Relaxed structures: Ag(111) on MoN(10−10) (δ-MoN structure)

The metal film is strained to fit the substrate, and the learned potential PET-MAD placed it. DFT then relaxed the substrate's upper half and the film's two nearest planes, with the rest of the film rigid.

The substrate's slab alone (48 Mo and 48 N atoms), relaxed in r2SCAN+rVV10:
96
Lattice="0 5.6299 0 -17.1703 0 0 0 0 29.0625" pbc="T T F"
N -12.871 4.196 5.5
N -7.148 4.196 5.5
N -1.424 4.196 5.5
N -12.868 1.383 5.604
N -7.145 1.383 5.604
N -1.422 1.383 5.604
N -15.734 4.186 5.59
N -10.011 4.186 5.59
N -4.287 4.186 5.59
Mo -14.259 2.825 6.243
Mo -8.536 2.825 6.243
Mo -2.812 2.825 6.243
Mo -14.262 5.578 6.24
Mo -11.475 5.572 6.238
Mo -8.539 5.578 6.24
Mo -5.752 5.572 6.238
Mo -2.816 5.578 6.24
Mo -0.028 5.572 6.238
Mo -11.485 2.823 6.262
Mo -5.762 2.823 6.262
Mo -0.038 2.823 6.262
N -15.735 1.391 6.772
N -10.011 1.391 6.772
N -4.288 1.391 6.772
N -14.295 4.162 7.829
N -11.451 4.248 7.83
N -8.572 4.162 7.829
N -5.728 4.248 7.83
N -2.849 4.162 7.829
N -0.004 4.248 7.83
Mo -15.682 0.009 8.526
Mo -9.959 0.009 8.526
Mo -4.236 0.009 8.526
Mo -15.781 2.783 8.55
Mo -10.057 2.783 8.55
Mo -4.334 2.783 8.55
Mo -12.94 0.021 8.553
Mo -7.216 0.021 8.553
Mo -1.493 0.021 8.553
Mo -12.822 2.792 8.59
Mo -7.099 2.792 8.59
Mo -1.375 2.792 8.59
N -11.447 1.276 9.42
N -5.723 1.276 9.42
N 0 1.276 9.42
N -14.309 1.454 9.421
N -8.585 1.454 9.421
N -2.862 1.454 9.421
N -15.732 4.232 10.232
N -10.008 4.232 10.232
N -4.285 4.232 10.232
N -12.877 4.236 10.268
N -7.153 4.236 10.268
N -1.43 4.236 10.268
Mo -17.154 2.804 11.071
Mo -14.317 2.832 11.129
Mo -11.431 2.804 11.071
Mo -8.594 2.832 11.129
Mo -5.707 2.804 11.071
Mo -2.87 2.832 11.129
Mo -17.16 5.573 11.134
Mo -11.436 5.573 11.134
Mo -5.713 5.573 11.134
Mo -14.316 5.6 11.152
Mo -8.592 5.6 11.152
Mo -2.869 5.6 11.152
N -15.746 1.405 11.845
N -12.869 1.405 11.837
N -10.023 1.405 11.845
N -7.145 1.405 11.837
N -4.3 1.405 11.845
N -1.422 1.405 11.837
N -14.307 4.235 12.911
N -8.583 4.235 12.911
N -2.86 4.235 12.911
Mo -15.783 0.042 13.436
Mo -12.833 0.046 13.434
Mo -10.06 0.042 13.436
Mo -7.109 0.046 13.434
Mo -4.337 0.042 13.436
Mo -1.386 0.046 13.434
Mo -15.778 2.795 13.42
Mo -12.838 2.79 13.409
Mo -10.054 2.795 13.42
Mo -7.115 2.79 13.409
Mo -4.331 2.795 13.42
Mo -1.391 2.79 13.409
N -14.305 1.447 14.081
N -8.582 1.447 14.081
N -2.858 1.447 14.081
N -11.448 4.228 14.061
N -5.724 4.228 14.061
N -0.001 4.228 14.061
N -11.448 1.417 14.175
N -5.724 1.417 14.175
N -0.001 1.417 14.175

The strained film alone (56 Ag atoms), relaxed in r2SCAN+rVV10:
56
Lattice="0 5.6299 0 -17.1703 0 0 0 0 29.0625" pbc="T T F"
Ag -8.727 0.029 16.402
Ag -13.633 0.431 16.402
Ag -1.369 0.833 16.402
Ag -6.274 1.235 16.402
Ag -11.18 1.637 16.402
Ag -16.086 2.039 16.402
Ag -3.822 2.442 16.402
Ag -8.727 2.844 16.402
Ag -13.633 3.246 16.402
Ag -1.369 3.648 16.402
Ag -6.274 4.05 16.402
Ag -11.18 4.452 16.402
Ag -16.086 4.854 16.402
Ag -3.822 5.256 16.402
Ag -12.019 0.201 18.791
Ag -16.925 0.603 18.791
Ag -4.661 1.006 18.791
Ag -9.567 1.408 18.791
Ag -14.472 1.81 18.791
Ag -2.208 2.212 18.791
Ag -7.114 2.614 18.791
Ag -12.019 3.016 18.791
Ag -16.925 3.418 18.791
Ag -4.661 3.821 18.791
Ag -9.567 4.223 18.791
Ag -14.472 4.625 18.791
Ag -2.208 5.027 18.791
Ag -7.114 5.429 18.791
Ag -10.388 0.001 21.164
Ag -15.294 0.404 21.164
Ag -3.03 0.806 21.164
Ag -7.935 1.208 21.164
Ag -12.841 1.61 21.164
Ag -0.577 2.012 21.164
Ag -5.482 2.414 21.164
Ag -10.388 2.816 21.164
Ag -15.294 3.219 21.164
Ag -3.03 3.621 21.164
Ag -7.935 4.023 21.164
Ag -12.841 4.425 21.164
Ag -0.577 4.827 21.164
Ag -5.482 5.229 21.164
Ag -13.659 0.27 23.517
Ag -1.394 0.672 23.517
Ag -6.3 1.074 23.517
Ag -11.206 1.476 23.517
Ag -16.112 1.878 23.517
Ag -3.847 2.28 23.517
Ag -8.753 2.682 23.517
Ag -13.659 3.084 23.517
Ag -1.394 3.487 23.517
Ag -6.3 3.889 23.517
Ag -11.206 4.291 23.517
Ag -16.112 4.693 23.517
Ag -3.847 5.095 23.517
Ag -8.753 5.497 23.517
